Relaxed point defects in KSc2CuSe4 (Cmcm)

Each is one defect in a periodic cell, named by the atoms that it adds and removes. Nearby atoms may have rearranged, and its site needn't be the most stable one. Unless it was free, the lattice is the bulk crystal's, which may come from another functional.

Se in place of one K atom (Cu10K9Sc20Se41, charge -1), loosely relaxed in r2SCAN:
80
Lattice="-9.8523 -6.7503 0 9.8523 -6.7503 0 0 0 13.8545" pbc="T T T"
Se -3.907 -6.767 0.022
Sc -1.92 -4.979 0.801
Sc -0.017 -11.707 0.927
Sc 1.979 -4.976 0.942
Sc 5.921 -4.995 0.913
Sc -5.948 -4.93 0.919
Se -1.987 -10.061 1.415
Se 0.022 -3.176 1.409
Se 1.94 -9.938 1.47
Se -3.915 -3.235 1.462
Se 3.95 -3.236 1.467
Se -0.014 -12.679 3.463
Cu -1.977 -11.315 3.463
Cu 1.896 -11.256 3.463
K -3.962 -8.321 3.462
K 3.875 -8.304 3.469
Se -0.965 -7.717 3.458
Se -5.996 -5.911 3.463
Se 1.91 -5.923 3.462
Se 5.902 -5.923 3.463
Se -1.916 -5.6 3.464
Cu 3.878 -4.611 3.462
Cu -4.15 -4.514 3.464
Cu 0.161 -4.357 3.463
K -1.975 -1.594 3.465
K 1.98 -1.591 3.462
Se -1.977 -10.06 5.51
Se 1.95 -9.943 5.461
Se -3.907 -3.241 5.469
Se 0.029 -3.176 5.517
Se 3.956 -3.237 5.46
Sc -0.007 -11.708 6.001
Sc 1.983 -4.978 5.986
Sc 5.932 -4.995 6.015
Sc -5.94 -4.936 6.011
Sc -1.91 -4.979 6.127
Se -7.857 -6.759 6.94
Se -3.903 -6.766 6.902
Se 3.947 -6.779 6.931
Se 7.894 -6.787 6.941
Se 0.026 -6.703 7.069
Sc -5.892 -8.553 7.84
Sc -1.954 -8.571 7.832
Sc 1.974 -8.552 7.832
Sc 5.918 -8.531 7.834
Sc 0.038 -1.771 7.853
Se -3.941 -10.3 8.403
Se 0.016 -10.306 8.404
Se 3.962 -10.302 8.397
Se -1.952 -3.533 8.417
Se 1.989 -3.538 8.401
K -1.965 -11.915 10.391
K 1.992 -11.92 10.391
Cu -3.937 -8.936 10.391
Cu 0.017 -8.943 10.392
Cu 3.967 -8.946 10.392
Se -5.899 -7.59 10.39
Se -1.956 -7.614 10.39
Se 1.997 -7.621 10.391
Se 5.931 -7.6 10.391
K -3.91 -5.182 10.392
K 0.035 -5.201 10.396
K 3.946 -5.18 10.392
Cu -1.94 -2.167 10.391
Cu 1.984 -2.19 10.39
Se 0.022 -0.828 10.39
Se -3.938 -10.297 12.379
Se 0.018 -10.308 12.378
Se 3.962 -10.303 12.387
Se -1.949 -3.53 12.367
Se 1.995 -3.536 12.383
Sc -1.949 -8.566 12.95
Sc -5.89 -8.548 12.942
Sc 5.919 -8.534 12.948
Sc 0.044 -1.766 12.93
Sc 1.973 -8.553 12.951
Se 0.026 -6.693 13.711
Se -7.856 -6.751 13.846
Se 3.947 -6.777 13.845
Se 7.888 -6.785 13.84

Se in place of one K atom (Cu10K9Sc20Se41, charge -3), loosely relaxed in r2SCAN:
80
Lattice="-9.8523 -6.7503 0 9.8523 -6.7503 0 0 0 13.8545" pbc="T T T"
Se -3.907 -6.863 0.1
Se 3.894 -6.863 0.096
Se 7.877 -6.86 0.079
Se -7.887 -6.848 0.076
Sc -1.748 -5.296 0.925
Sc 1.735 -5.297 0.932
Sc -5.844 -5.038 0.928
Sc 5.824 -5.038 0.933
Sc -0.01 -11.823 0.985
Se -2.028 -10.181 1.495
Se 2.012 -10.183 1.504
Se -0.013 -7.543 1.534
Se -3.86 -3.373 1.46
Se -0.006 -3.351 1.473
Se 3.846 -3.366 1.458
K -3.871 -8.356 3.336
K 3.867 -8.361 3.342
K -1.997 -1.619 3.367
K 1.984 -1.612 3.361
Se -5.908 -5.931 3.543
Se 5.897 -5.927 3.542
Se -0.011 -12.729 3.564
Cu -1.945 -11.338 3.572
Cu 1.929 -11.347 3.581
Se -1.978 -5.908 3.638
Se 1.972 -5.912 3.641
Cu -3.954 -4.567 3.567
Cu 0 -4.571 3.571
Cu 3.94 -4.56 3.561
Se -1.95 -9.874 5.459
Se 1.95 -9.881 5.465
Se -3.971 -3.113 5.481
Se 0.002 -3.124 5.484
Se 3.97 -3.104 5.476
Sc -0.004 -11.603 6.018
Sc -5.944 -4.869 6.018
Sc -1.985 -4.901 6.016
Sc 1.986 -4.899 6.018
Sc 5.941 -4.864 6.018
Se -7.883 -6.656 7.011
Se -3.942 -6.658 7.028
Se -0.006 -6.682 7.005
Se 3.934 -6.659 7.032
Se 7.877 -6.664 7.011
Sc -1.97 -8.485 7.909
Sc 1.954 -8.483 7.911
Sc -5.88 -8.444 7.881
Sc 5.869 -8.438 7.885
Sc -0.004 -1.683 7.864
Se -3.955 -10.263 8.408
Se -0.008 -10.269 8.423
Se 3.943 -10.25 8.407
Se -2.016 -3.412 8.374
Se 1.998 -3.416 8.378
K -0.01 -5.188 9.942
K -1.985 -11.891 10.426
K 1.981 -11.891 10.426
Cu -3.988 -8.972 10.431
Cu -0.009 -8.953 10.436
Cu 3.977 -8.964 10.433
Se -2.003 -7.648 10.414
Se 1.987 -7.647 10.413
K -3.93 -5.162 10.405
K 3.916 -5.165 10.407
Cu -1.943 -2.175 10.432
Cu 1.939 -2.176 10.437
Se -0.002 -0.796 10.429
Se -5.915 -7.591 10.466
Se 5.909 -7.59 10.468
Se -1.988 -3.544 12.385
Se 1.983 -3.546 12.387
Se -3.882 -10.292 12.453
Se -0.005 -10.318 12.46
Se 3.874 -10.289 12.455
Se -0.001 -6.241 12.764
Sc 0.001 -1.854 12.947
Sc -5.881 -8.646 12.996
Sc 5.879 -8.648 13.005
Sc -1.732 -8.431 13.222
Sc 1.723 -8.434 13.223

Se in place of one K atom (Cu10K9Sc20Se41, charge -2, atomic moments summing to 0.7 μB), relaxed in r2SCAN:
80
Lattice="-9.8523 -6.7503 0 9.8523 -6.7503 0 0 0 13.8545" pbc="T T T"
Se 3.904 -6.851 0.098
Se 7.872 -6.852 0.08
Se -7.884 -6.846 0.076
Se -3.913 -6.849 0.094
Sc -5.868 -5.037 0.948
Sc -0.008 -11.817 0.999
Sc -1.831 -5.206 0.955
Sc 1.823 -5.199 0.961
Sc 5.846 -5.041 0.956
Se -0.036 -7.496 1.359
Se -2.022 -10.156 1.497
Se 2.004 -10.149 1.507
Se -3.873 -3.352 1.467
Se 3.861 -3.351 1.472
Se -0.006 -3.334 1.483
K -3.89 -8.358 3.366
K 3.885 -8.369 3.374
K -1.992 -1.612 3.4
K 1.98 -1.605 3.395
Se -5.906 -5.925 3.54
Se 5.896 -5.926 3.543
Se -0.012 -12.717 3.561
Cu -1.953 -11.333 3.569
Cu 1.935 -11.343 3.574
Se -1.97 -5.925 3.622
Se 1.954 -5.938 3.621
Cu -3.939 -4.572 3.559
Cu -0.003 -4.574 3.563
Cu 3.921 -4.582 3.56
Se -1.95 -9.877 5.462
Se 1.948 -9.884 5.465
Se -3.965 -3.13 5.485
Se 0 -3.142 5.487
Se 3.961 -3.124 5.478
Sc -0.004 -11.609 6.024
Sc -5.943 -4.877 6.029
Sc -1.986 -4.909 6.028
Sc 1.981 -4.909 6.027
Sc 5.938 -4.867 6.028
Se -7.883 -6.667 7.008
Se -3.94 -6.674 7.028
Se -0.007 -6.679 7.024
Se 3.934 -6.67 7.025
Se 7.873 -6.666 7.003
Sc -5.887 -8.457 7.874
Sc -1.97 -8.497 7.891
Sc 1.956 -8.493 7.89
Sc 5.879 -8.449 7.878
Sc -0.007 -1.692 7.862
Se -3.953 -10.257 8.415
Se -0.008 -10.266 8.424
Se 3.94 -10.246 8.413
Se -2.009 -3.429 8.383
Se 1.992 -3.43 8.385
K -0.011 -5.179 10.001
K -1.98 -11.901 10.415
K 1.975 -11.9 10.411
Cu -3.976 -8.959 10.438
Cu -0.007 -8.954 10.438
Cu 3.97 -8.953 10.438
Se -1.992 -7.633 10.419
Se 1.98 -7.635 10.418
K -3.935 -5.16 10.391
K 3.924 -5.164 10.397
Cu -1.949 -2.182 10.436
Cu 1.945 -2.178 10.437
Se -0.003 -0.808 10.434
Se -5.915 -7.59 10.462
Se 5.911 -7.591 10.466
Se -3.89 -10.303 12.447
Se 3.884 -10.299 12.446
Se -1.982 -3.561 12.388
Se 1.979 -3.553 12.389
Se -0.003 -10.319 12.455
Se 0.019 -6.267 12.885
Sc -0.002 -1.844 12.943
Sc -5.891 -8.634 12.978
Sc 5.895 -8.637 12.986
Sc -1.823 -8.491 13.136
Sc 1.818 -8.493 13.137

Se in place of one K atom (Cu10K9Sc20Se41, charge -4, atomic moments summing to 0.7 μB), relaxed in r2SCAN:
80
Lattice="-9.8523 -6.7503 0 9.8523 -6.7503 0 0 0 13.8545" pbc="T T T"
Se -3.921 -6.852 0.097
Se -7.886 -6.846 0.065
Se 3.911 -6.85 0.092
Se 7.878 -6.849 0.071
Sc -0.006 -11.803 0.95
Sc -1.693 -5.341 0.89
Sc 1.679 -5.341 0.897
Sc -5.821 -5.021 0.907
Sc 5.8 -5.022 0.914
Se -2.029 -10.177 1.497
Se 2.014 -10.175 1.507
Se -0.01 -7.543 1.548
Se -3.855 -3.358 1.483
Se 3.84 -3.356 1.484
Se -0.008 -3.342 1.486
K 3.86 -8.35 3.329
K -3.865 -8.346 3.325
K -1.986 -1.622 3.361
K 1.974 -1.617 3.357
Se -5.911 -5.936 3.547
Se 5.901 -5.935 3.547
Se -0.01 -12.721 3.56
Cu -1.946 -11.329 3.57
Cu 1.93 -11.339 3.577
Se -1.978 -5.907 3.639
Se 1.97 -5.912 3.642
Cu -3.954 -4.572 3.568
Cu -0.002 -4.569 3.574
Cu 3.943 -4.572 3.567
Se -1.95 -9.875 5.46
Se 1.951 -9.879 5.463
Se -3.977 -3.11 5.48
Se 0.001 -3.119 5.49
Se 3.973 -3.101 5.475
Sc -0.002 -11.608 6.01
Sc -5.943 -4.873 6.012
Sc -1.985 -4.9 6.01
Sc 1.984 -4.897 6.011
Sc 5.938 -4.867 6.01
Se -7.879 -6.667 7.006
Se -3.945 -6.667 7.028
Se -0.005 -6.687 7.005
Se 3.935 -6.666 7.024
Se 7.87 -6.666 7.001
Sc -5.879 -8.452 7.889
Sc -1.971 -8.497 7.914
Sc 1.954 -8.495 7.916
Sc 5.866 -8.445 7.892
Sc -0.007 -1.687 7.873
Se -3.959 -10.276 8.407
Se -0.009 -10.281 8.422
Se 3.945 -10.265 8.408
Se -2.017 -3.421 8.378
Se 2 -3.423 8.382
K -0.01 -5.192 9.933
K -1.98 -11.888 10.448
K 1.974 -11.886 10.445
Cu -3.996 -8.979 10.426
Cu 3.985 -8.967 10.429
Cu -0.01 -8.943 10.427
Se 1.995 -7.651 10.403
Se -2.013 -7.65 10.402
K -3.926 -5.163 10.423
K 3.912 -5.17 10.427
Cu -1.946 -2.178 10.43
Cu 1.943 -2.178 10.436
Se -0.002 -0.802 10.429
Se -5.915 -7.582 10.46
Se 5.91 -7.581 10.46
Se -3.883 -10.308 12.436
Se -0.001 -10.306 12.449
Se 3.878 -10.303 12.436
Se -1.987 -3.539 12.385
Se 1.982 -3.537 12.39
Se -0.001 -6.244 12.752
Sc -5.853 -8.65 13.023
Sc 5.855 -8.65 13.028
Sc -0.002 -1.862 12.983
Sc -1.684 -8.381 13.262
Sc 1.679 -8.381 13.267

Se in place of one Cu atom (Cu9K10Sc20Se41, charge +3), relaxed in r2SCAN:
80
Lattice="-9.8523 -6.7503 0 9.8523 -6.7503 0 0 0 13.8545" pbc="T T T"
Se -7.884 -6.74 0.03
Se 7.887 -6.745 0.03
Sc -2.082 -5.047 0.666
Sc 2.083 -5.045 0.663
Sc -0.003 -11.674 0.928
Sc -5.94 -4.929 0.901
Sc 5.942 -4.929 0.902
Se 0.002 -3.369 1.301
Se -3.905 -3.233 1.43
Se 3.908 -3.232 1.428
Se -1.974 -9.931 1.482
Se 1.973 -9.933 1.481
Se 0 -12.651 3.464
Cu -1.96 -11.311 3.464
Cu 1.959 -11.31 3.463
K -4.002 -8.385 3.463
K 4.007 -8.389 3.464
K 0.002 -8.281 3.464
Se -5.923 -5.903 3.463
Se -2.134 -5.887 3.464
Se 2.142 -5.889 3.458
Se 5.924 -5.905 3.464
Se 0.005 -4.589 3.463
Cu -4.039 -4.508 3.466
Cu 4.043 -4.505 3.463
K -1.946 -1.589 3.46
K 1.95 -1.59 3.463
Se -1.97 -9.932 5.444
Se 1.977 -9.931 5.445
Se -3.903 -3.231 5.499
Se 3.91 -3.233 5.498
Se 0 -3.352 5.63
Sc 0.002 -11.672 5.999
Sc -5.94 -4.93 6.026
Sc 5.944 -4.931 6.026
Sc -2.076 -5.037 6.267
Sc 2.077 -5.038 6.263
Se -3.957 -6.763 6.939
Se -0.001 -6.783 6.931
Se 3.958 -6.763 6.947
Se -7.89 -6.745 6.899
Se 7.889 -6.743 6.899
Sc -1.957 -8.594 7.866
Sc 1.958 -8.593 7.867
Sc -5.905 -8.532 7.861
Sc 5.908 -8.535 7.86
Sc -0.001 -1.582 7.915
Se -3.964 -10.297 8.401
Se -0.001 -10.327 8.405
Se 3.96 -10.298 8.402
Se -1.914 -3.466 8.424
Se 1.91 -3.462 8.419
K -2.013 -11.899 10.383
K 2.014 -11.898 10.392
Cu 0.002 -8.957 10.391
Cu -3.941 -8.937 10.392
Cu 3.943 -8.937 10.391
Se -5.897 -7.581 10.392
Se -1.965 -7.621 10.39
Se 1.968 -7.621 10.391
Se 5.9 -7.582 10.392
K -3.909 -5.173 10.394
K 0.001 -5.205 10.393
K 3.911 -5.173 10.389
Cu -1.959 -2.111 10.393
Cu 1.962 -2.111 10.392
Se 0.002 -0.737 10.389
Se -3.959 -10.3 12.379
Se 0.002 -10.333 12.373
Se 3.964 -10.299 12.38
Se -1.905 -3.462 12.367
Se 1.91 -3.464 12.363
Sc -1.951 -8.596 12.913
Sc 1.958 -8.596 12.914
Sc -5.906 -8.538 12.921
Sc 5.912 -8.539 12.922
Sc 0.004 -1.574 12.86
Se -3.96 -6.77 13.835
Se 0.001 -6.783 13.849
Se 3.964 -6.769 13.837

Se in place of one Cu atom (Cu9K10Sc20Se41, charge +1), loosely relaxed in r2SCAN:
80
Lattice="-9.8523 -6.7503 0 9.8523 -6.7503 0 0 0 13.8545" pbc="T T T"
Se -7.891 -6.823 0.049
Se 3.898 -6.846 0.04
Se -3.96 -6.847 0.058
Se 7.838 -6.819 0.06
Sc 1.929 -4.978 0.558
Sc -1.938 -5.024 0.846
Sc -0.038 -11.773 0.898
Sc -5.929 -5.049 0.863
Sc 5.907 -5.043 0.9
Se -0.017 -3.233 1.339
Se 1.934 -10.052 1.417
Se -1.993 -10.018 1.438
Se -3.908 -3.355 1.38
Se 3.896 -3.397 1.512
K 4.077 -8.514 3.096
Se 1.19 -5.161 3.182
K 0.009 -8.316 3.332
K -1.983 -1.597 3.328
K -3.929 -8.286 3.407
Cu 3.652 -4.796 3.45
K 1.926 -1.587 3.385
Se -0.04 -12.628 3.489
Cu -2.028 -11.295 3.483
Cu 1.951 -11.308 3.489
Se -5.909 -5.878 3.473
Se 5.841 -5.861 3.519
Se -1.844 -5.79 3.473
Cu -3.879 -4.593 3.492
Se 2.493 -6.531 4.596
Se -1.974 -9.88 5.442
Se 1.973 -9.886 5.433
Se -3.975 -3.12 5.426
Se 3.909 -3.15 5.446
Se -0.107 -2.974 5.534
Sc -0.007 -11.622 6.022
Sc -5.926 -4.875 6.012
Sc -1.99 -4.828 6.037
Sc 5.91 -4.878 6.113
Sc 1.778 -4.624 6.205
Se -3.94 -6.65 6.921
Se -7.888 -6.637 6.959
Se 7.866 -6.621 6.988
Se -0.051 -6.601 7.056
Se 4.048 -6.625 7.23
Sc -5.925 -8.418 7.773
Sc -1.978 -8.435 7.831
Sc -0.071 -1.652 7.847
Sc 1.985 -8.46 7.869
Sc 5.903 -8.468 7.869
Se -3.972 -10.162 8.383
Se -0.011 -10.192 8.359
Se 3.931 -10.227 8.379
Se -1.993 -3.464 8.406
Se 1.957 -3.385 8.471
K -2.034 -11.872 10.282
K 1.951 -11.904 10.284
K -3.939 -5.161 10.304
K -0.023 -5.181 10.301
K 3.937 -5.166 10.312
Cu -0.015 -8.945 10.414
Cu 3.929 -8.941 10.414
Se -1.993 -7.61 10.424
Se 1.955 -7.604 10.432
Se -5.899 -7.54 10.422
Cu -1.99 -2.156 10.416
Cu 1.928 -2 10.411
Se -0.069 -0.759 10.441
Cu -3.973 -8.933 10.45
Se 5.889 -7.589 10.457
Se -1.978 -3.603 12.334
Se 1.978 -3.515 12.258
Se -0.04 -10.376 12.351
Se 3.923 -10.368 12.351
Se -4.006 -10.336 12.4
Sc -1.996 -8.616 12.919
Sc 1.942 -8.648 12.911
Sc 5.897 -8.622 12.916
Sc -5.919 -8.512 12.896
Sc -0.044 -1.814 12.922
Se -0.015 -6.827 13.806

Se in place of one Sc atom (Cu10K10Sc19Se41, charge +1), relaxed in r2SCAN:
80
Lattice="-9.8523 -6.7503 0 9.8523 -6.7503 0 0 0 13.8545" pbc="T T T"
Se -3.922 -6.793 0.046
Se 0 -6.737 0.018
Se 3.926 -6.801 0.056
Se -0.005 -11.554 0.746
Sc -5.894 -5.068 0.902
Sc 5.89 -5.067 0.91
Sc -1.969 -4.94 0.942
Sc 1.962 -4.943 0.943
Se -1.86 -10.059 1.438
Se 1.855 -10.059 1.433
Se -3.997 -3.233 1.47
Se -0.002 -3.205 1.477
Se 3.992 -3.235 1.47
K 1.964 -1.553 3.437
K -1.966 -1.549 3.435
Se -0.001 -12.605 3.458
Cu -1.993 -11.326 3.521
Cu 1.991 -11.323 3.522
K -3.938 -8.331 3.491
K 0 -8.328 3.507
K 3.937 -8.331 3.489
Se -5.905 -5.904 3.47
Se -1.967 -5.912 3.467
Se 1.965 -5.911 3.468
Se 5.898 -5.901 3.476
Cu -3.925 -4.568 3.47
Cu -0.002 -4.569 3.462
Cu 3.92 -4.563 3.473
Se 0.002 -3.2 5.448
Se -1.976 -9.95 5.47
Se 1.979 -9.949 5.469
Se -3.928 -3.209 5.459
Se 3.934 -3.209 5.462
Sc -0.001 -11.716 6.025
Sc -5.899 -4.958 6.024
Sc 1.956 -4.951 6.018
Sc 5.902 -4.957 6.028
Sc -1.955 -4.949 6.018
Se -0.003 -6.753 6.936
Se -7.889 -6.747 6.922
Se -3.938 -6.744 6.936
Se 3.938 -6.746 6.942
Se 7.886 -6.747 6.922
Sc -5.926 -8.54 7.845
Sc -2.002 -8.543 7.794
Sc 1.997 -8.541 7.791
Sc 5.922 -8.544 7.841
Sc -0.005 -1.788 7.84
Se -3.95 -10.288 8.395
Se -0.004 -10.276 8.387
Se 3.941 -10.288 8.391
Se -1.969 -3.537 8.4
Se 1.96 -3.533 8.4
Cu -0.009 -8.825 10.266
K -1.969 -11.93 10.381
K 1.967 -11.928 10.385
Cu -3.966 -8.964 10.405
Cu 3.962 -8.961 10.402
Se -5.915 -7.603 10.399
Se -2.001 -7.608 10.394
Se 1.993 -7.616 10.4
Se 5.913 -7.604 10.394
K -3.956 -5.167 10.373
K 0 -5.179 10.38
K 3.951 -5.169 10.374
Cu -1.968 -2.19 10.405
Cu 1.967 -2.19 10.406
Se 0 -0.851 10.397
Se 0.004 -10.194 12.344
Se -3.911 -10.299 12.405
Se 3.92 -10.297 12.403
Se -1.968 -3.566 12.387
Se 1.973 -3.567 12.388
Sc -5.909 -8.586 12.926
Sc 5.918 -8.585 12.923
Sc -2.008 -8.455 12.923
Sc 2.013 -8.458 12.924
Sc 0.004 -1.804 12.933
Se -7.833 -6.795 13.842
Se 7.833 -6.794 13.844

Se in place of one Sc atom (Cu10K10Sc19Se41, charge -1), loosely relaxed in r2SCAN:
80
Lattice="-9.8523 -6.7503 0 9.8523 -6.7503 0 0 0 13.8545" pbc="T T T"
Sc -5.915 -5.067 0.793
Sc 5.915 -5.062 0.794
Sc -1.984 -4.973 0.846
Sc 1.98 -4.976 0.847
Se -3.959 -3.263 1.426
Se 3.955 -3.267 1.429
Se -0.001 -3.24 1.423
Se -2.322 -9.807 1.487
Se 2.324 -9.809 1.484
Se 0.01 -10.915 1.953
K -1.986 -1.6 3.309
K 1.987 -1.6 3.311
Cu -1.975 -11.32 3.433
Cu 1.974 -11.325 3.445
Se -1.982 -5.884 3.435
Se 1.983 -5.886 3.436
Cu -3.963 -4.561 3.448
Cu 0.001 -4.56 3.447
Se -5.93 -5.905 3.458
Se 5.932 -5.904 3.46
Cu 3.962 -4.563 3.452
K -3.988 -8.27 3.631
K 3.99 -8.271 3.629
K -0.001 -8.24 3.553
Se -0.001 -12.735 3.767
Se 0.004 -3.183 5.421
Se -1.949 -9.979 5.493
Se 1.956 -9.977 5.495
Se -3.914 -3.221 5.45
Se 3.922 -3.22 5.452
Sc -5.898 -4.968 5.998
Sc -1.95 -4.96 5.97
Sc 1.954 -4.96 5.97
Sc 5.905 -4.968 5.999
Sc 0 -11.705 6.238
Se -3.936 -6.766 6.898
Se -0.001 -6.758 6.894
Se 3.94 -6.769 6.899
Se -7.873 -6.761 6.959
Se 7.874 -6.761 6.955
Sc -5.907 -8.563 7.85
Sc 5.908 -8.563 7.847
Sc -1.986 -8.54 7.843
Sc 1.984 -8.538 7.84
Sc -0.002 -1.814 7.843
Se -3.932 -10.319 8.38
Se 3.929 -10.319 8.375
Se -1.972 -3.564 8.369
Se 1.966 -3.563 8.37
Se -0.002 -10.264 8.465
Cu -3.935 -8.947 10.349
Cu 3.94 -8.948 10.343
Se -5.905 -7.609 10.349
Se -1.973 -7.586 10.345
Se 1.978 -7.586 10.343
Se 5.909 -7.608 10.345
K -3.948 -5.176 10.382
K 0 -5.181 10.359
K 3.95 -5.174 10.385
Cu -1.978 -2.197 10.353
Cu 1.98 -2.196 10.354
Se 0.001 -0.869 10.363
K -1.933 -11.942 10.481
K 1.936 -11.941 10.479
Cu 0.004 -8.941 10.498
Se -3.929 -10.306 12.332
Se 3.938 -10.303 12.328
Se -1.94 -3.551 12.346
Se 1.944 -3.553 12.346
Se 0.004 -10.248 12.465
Sc -5.935 -8.572 12.928
Sc -1.942 -8.553 12.89
Sc 1.952 -8.554 12.883
Sc 5.94 -8.568 12.926
Sc 0.003 -1.713 12.971
Se -7.767 -6.845 13.807
Se 7.77 -6.848 13.808
Se -3.914 -6.746 13.792
Se 3.917 -6.75 13.795
Se 0.002 -6.768 13.85

Se in place of one Sc atom (Cu10K10Sc19Se41, charge -3), relaxed in r2SCAN:
80
Lattice="-9.8523 -6.7503 0 9.8523 -6.7503 0 0 0 13.8545" pbc="T T T"
Sc -2.076 -5.002 0.829
Sc 1.972 -4.967 0.831
Sc 6.028 -4.948 0.861
Sc -6.25 -4.836 0.942
Se 2.41 -9.063 1.371
Se -4.021 -3.271 1.444
Se -0.038 -3.272 1.438
Se 3.936 -3.272 1.444
Se -2.097 -9.911 1.507
Se 1.15 -11.033 1.574
K -2.071 -1.667 3.3
K 1.961 -1.608 3.312
K -0.002 -8.388 3.369
Se -1.98 -5.927 3.441
Se 1.957 -5.905 3.446
Cu -1.892 -11.364 3.454
K -3.968 -8.346 3.457
Se -5.905 -5.943 3.5
Se 5.93 -5.883 3.467
Cu -3.945 -4.574 3.464
Cu -0.011 -4.571 3.47
Cu 3.936 -4.574 3.464
Cu 1.837 -11.654 3.724
K 4.024 -8.243 3.834
Se -0.146 -12.945 3.901
Se 1.94 -9.989 5.433
Se -0.024 -3.199 5.442
Se 3.914 -3.197 5.446
Se -1.985 -9.953 5.465
Se -3.919 -3.272 5.491
Sc -5.952 -5.017 6.001
Sc -1.96 -5.008 5.978
Sc 1.95 -4.952 5.964
Sc 5.909 -4.946 5.983
Sc -0.052 -11.736 6.097
Se -3.955 -6.772 6.925
Se -0.01 -6.77 6.875
Se 3.931 -6.756 6.895
Se -7.871 -6.756 7.069
Se 7.81 -6.739 7.083
Sc 1.946 -8.593 7.774
Sc -5.925 -8.559 7.861
Sc -1.981 -8.552 7.871
Sc 5.903 -8.548 7.864
Sc -0.021 -1.806 7.858
Se -3.949 -10.319 8.392
Se 3.915 -10.314 8.378
Se -1.987 -3.573 8.384
Se 1.948 -3.574 8.378
Se -0.016 -10.283 8.453
Se 1.973 -7.498 10.201
Cu 3.892 -8.914 10.338
Cu -3.929 -8.939 10.368
Cu 0.011 -8.873 10.405
Se -5.917 -7.63 10.372
Se -1.994 -7.568 10.354
Se 5.893 -7.608 10.369
K -3.985 -5.184 10.411
K -0.039 -5.16 10.404
K 3.965 -5.151 10.405
Cu -2.006 -2.213 10.368
Cu 1.959 -2.204 10.363
Se -0.022 -0.892 10.393
K 1.935 -11.961 10.452
K -1.93 -11.942 10.486
Se -3.897 -10.326 12.342
Se 3.884 -10.285 12.32
Se 1.95 -3.572 12.348
Se 0.048 -10.168 12.382
Se -1.988 -3.552 12.364
Sc 1.953 -8.409 12.713
Sc -5.883 -8.579 12.955
Sc -1.953 -8.598 13.032
Sc 5.913 -8.557 12.957
Sc 0 -1.743 13.013
Se 3.955 -6.648 13.685
Se -7.764 -6.959 13.761
Se 7.778 -6.874 13.823
Se -3.963 -6.755 13.82
Se -0.045 -6.675 13.759

Se in place of one Sc atom (Cu10K10Sc19Se41, charge -2, atomic moments summing to 0.7 μB), relaxed in r2SCAN:
80
Lattice="-9.8523 -6.7503 0 9.8523 -6.7503 0 0 0 13.8545" pbc="T T T"
Sc -2.063 -4.989 0.838
Sc 1.967 -4.957 0.841
Sc 6.015 -4.95 0.861
Sc -6.168 -4.874 0.866
Se 2.404 -9.159 1.432
Se -4.005 -3.259 1.45
Se -0.038 -3.261 1.443
Se 3.931 -3.267 1.446
Se 1.138 -11.128 1.456
Se -2.105 -9.903 1.509
K -2.049 -1.638 3.317
K 1.951 -1.589 3.32
K -0.022 -8.381 3.391
K -3.988 -8.321 3.45
Se -1.98 -5.922 3.444
Se 1.953 -5.913 3.445
Cu -1.945 -11.32 3.457
Se -5.913 -5.896 3.475
Se 5.919 -5.876 3.471
Cu -3.937 -4.567 3.466
Cu -0.01 -4.572 3.467
Cu 3.924 -4.572 3.464
Cu 1.84 -11.604 3.65
Se -0.146 -12.817 3.816
K 4.022 -8.228 3.862
Se 1.937 -10.01 5.44
Se -0.017 -3.192 5.434
Se 3.912 -3.192 5.442
Se -1.991 -9.943 5.485
Se -3.91 -3.264 5.492
Sc -5.911 -5.007 6.028
Sc -1.947 -5.002 5.981
Sc 1.951 -4.949 5.962
Sc 5.893 -4.935 5.989
Sc -0.074 -11.725 6.147
Se -3.954 -6.77 6.92
Se -0.005 -6.771 6.886
Se 3.932 -6.755 6.903
Se -7.875 -6.758 7.027
Se 7.832 -6.751 7.015
Sc 1.954 -8.569 7.789
Sc -5.928 -8.566 7.858
Sc 5.904 -8.558 7.867
Sc -1.99 -8.549 7.879
Sc -0.009 -1.82 7.859
Se -3.947 -10.323 8.396
Se 3.913 -10.315 8.379
Se -1.986 -3.576 8.383
Se 1.952 -3.582 8.378
Se -0.01 -10.28 8.46
Se 1.983 -7.513 10.23
Cu 3.906 -8.925 10.34
Cu -3.932 -8.941 10.369
Cu 0.038 -8.896 10.429
Se -5.919 -7.637 10.363
Se -1.98 -7.597 10.377
Se 5.897 -7.609 10.363
K -3.981 -5.197 10.415
K -0.043 -5.171 10.398
K 3.967 -5.155 10.408
Cu -2.005 -2.215 10.366
Cu 1.953 -2.21 10.363
Se -0.022 -0.892 10.382
K 1.939 -11.967 10.456
K -1.931 -11.944 10.502
Se -3.897 -10.328 12.347
Se 3.879 -10.282 12.325
Se 1.944 -3.588 12.342
Se 0.045 -10.178 12.417
Se -1.993 -3.559 12.361
Sc 1.947 -8.406 12.752
Sc -5.893 -8.6 12.942
Sc -1.968 -8.585 13.043
Sc 5.92 -8.552 12.958
Sc -0.008 -1.758 12.997
Se -7.764 -6.976 13.726
Se 3.938 -6.682 13.731
Se 7.775 -6.868 13.82
Se -3.982 -6.739 13.829
Se -0.04 -6.691 13.782
